Relaxed structures: Pm-3m Ti3AlN(100) on I41/amd Mo2N(001)

1 cell of Ti3AlN(100) on 1 of Mo2N(001), with [001] along [100]; the film is strained by +3.5% and +3.5% in the plane and −2.9% along its normal. The learned potential PET-MAD placed the film on the substrate, for up to three pairs of terminations. DFT then relaxed up to 6 Å on each side of the interface, with the rest of the substrate held and the rest of the film rigid, and the same atoms of each slab alone.

The interface (3 Al, 12 Mo, 9 N and 9 Ti atoms), relaxed in r2SCAN+rVV10:
33
Lattice="4.2552 0 0 0 4.2552 0 0 0 35.84" pbc="T T F"
N 4.229 2.052 6.911
Mo 2.103 2.256 7.206
Mo 4.241 4.224 7.253
Mo 2.103 0.007 8.963
Mo 4.226 2.08 9.08
N 2.089 2.107 9.203
Mo 4.222 0.022 11.007
N 2.078 0.001 11.089
Mo 2.145 2.131 11.273
Mo 4.254 2.128 12.921
N 0.01 4.253 13.11
Mo 2.144 4.253 13.164
N 0.001 2.132 14.988
Mo 2.129 2.122 14.962
Mo 0.045 0.003 15.233
Mo 2.169 0.001 17.002
N 2.172 2.129 17.001
Mo 0.046 2.134 17.083
Ti 0.053 0.004 18.988
Ti 2.185 2.133 19.006
N 2.18 0.006 19.061
Al 0.057 2.134 21.004
Ti 2.186 0.004 21.054
Ti 0.058 0.004 23.013
N 2.185 0.006 23.038
Ti 2.186 2.133 23.015
Ti 2.186 0.005 25.021
Al 0.058 2.132 25.007
Ti 0.054 0.001 26.979
N 2.183 0.003 27.021
Ti 2.186 2.131 26.978
Al 0.058 2.131 28.854
Ti 2.185 4.253 28.949

The slab of I41/amd Mo2N(001) alone (12 Mo and 6 N atoms), relaxed in r2SCAN+rVV10:
18
Lattice="4.2552 0 0 0 4.2552 0 0 0 24" pbc="T T F"
N 4.229 2.052 6.824
Mo 2.103 2.256 7.119
Mo 4.241 4.224 7.166
Mo 2.103 0.007 8.876
Mo 4.226 2.08 8.993
N 2.089 2.107 9.116
Mo 4.222 0.022 10.92
N 2.078 0.001 11.002
Mo 2.145 2.131 11.186
Mo 4.247 2.132 12.8
N 0.002 0.001 13.008
Mo 2.132 4.252 13.08
N 4.254 2.117 14.89
Mo 2.127 2.113 15.017
Mo 0.012 4.253 15.148
Mo 2.135 4.253 16.8
Mo 0.009 2.134 16.893
N 2.136 2.124 17.173

The strained slab of Pm-3m Ti3AlN(100) alone (3 Al, 3 N and 9 Ti atoms), relaxed in r2SCAN+rVV10:
15
Lattice="4.2552 0 0 0 4.2552 0 0 0 23.04" pbc="T T F"
N 2.208 0.002 6.51
Ti 0.08 0.003 6.83
Ti 2.207 2.13 6.83
Ti 2.208 0.003 8.622
Al 0.08 2.131 8.612
Ti 0.08 0.003 10.605
N 2.208 0.006 10.596
Ti 2.209 2.133 10.606
Ti 2.209 0.005 12.598
Al 0.08 2.132 12.584
Ti 0.076 0.001 14.556
N 2.206 0.003 14.598
Ti 2.208 2.131 14.555
Al 0.08 2.131 16.431
Ti 2.207 4.253 16.526

The interface (3 Al, 12 Mo, 9 N and 9 Ti atoms), relaxed in r2SCAN+rVV10:
33
Lattice="4.2552 0 0 0 4.2552 0 0 0 35.84" pbc="T T F"
N 4.229 2.052 6.938
Mo 2.103 2.256 7.233
Mo 4.241 4.224 7.28
Mo 2.103 0.007 8.99
Mo 4.226 2.08 9.108
N 2.089 2.107 9.23
Mo 4.222 0.022 11.035
N 2.078 0.001 11.116
Mo 2.145 2.131 11.3
Mo 0.003 2.127 12.99
N 0.017 4.253 13.135
Mo 2.145 4.255 13.192
Mo 2.137 2.128 14.906
N 0.01 2.135 15.085
Mo 0.024 0.008 15.269
N 2.152 2.138 16.914
Mo 2.155 0.007 17.112
Mo 0.025 2.138 17.189
Al 0.027 0.011 18.924
Ti 2.156 2.137 18.934
Ti 2.156 0.01 20.867
Ti 0.028 2.138 20.864
N 2.156 2.139 20.921
Al 0.028 0.011 22.899
Ti 2.155 2.138 22.903
Ti 2.156 0.014 24.867
Ti 0.026 2.137 24.867
N 2.156 2.142 24.893
Al 0.028 0.013 26.878
Ti 2.153 2.141 26.87
Ti 2.153 0.008 28.67
Ti 0.025 2.139 28.671
N 2.158 2.136 28.988

The strained slab of Pm-3m Ti3AlN(100) alone (3 Al, 3 N and 9 Ti atoms), relaxed in r2SCAN+rVV10:
15
Lattice="4.2552 0 0 0 4.2552 0 0 0 23.04" pbc="T T F"
Ti 2.164 2.14 6.481
Al 0.036 0.015 6.553
N 2.163 2.144 8.421
Ti 2.163 0.016 8.504
Ti 0.035 2.142 8.504
Al 0.035 0.016 10.44
Ti 2.163 2.144 10.424
Ti 2.163 0.019 12.407
Ti 0.034 2.141 12.407
N 2.163 2.146 12.433
Al 0.036 0.018 14.419
Ti 2.16 2.145 14.411
Ti 2.161 0.013 16.21
Ti 0.033 2.143 16.212
N 2.165 2.14 16.528
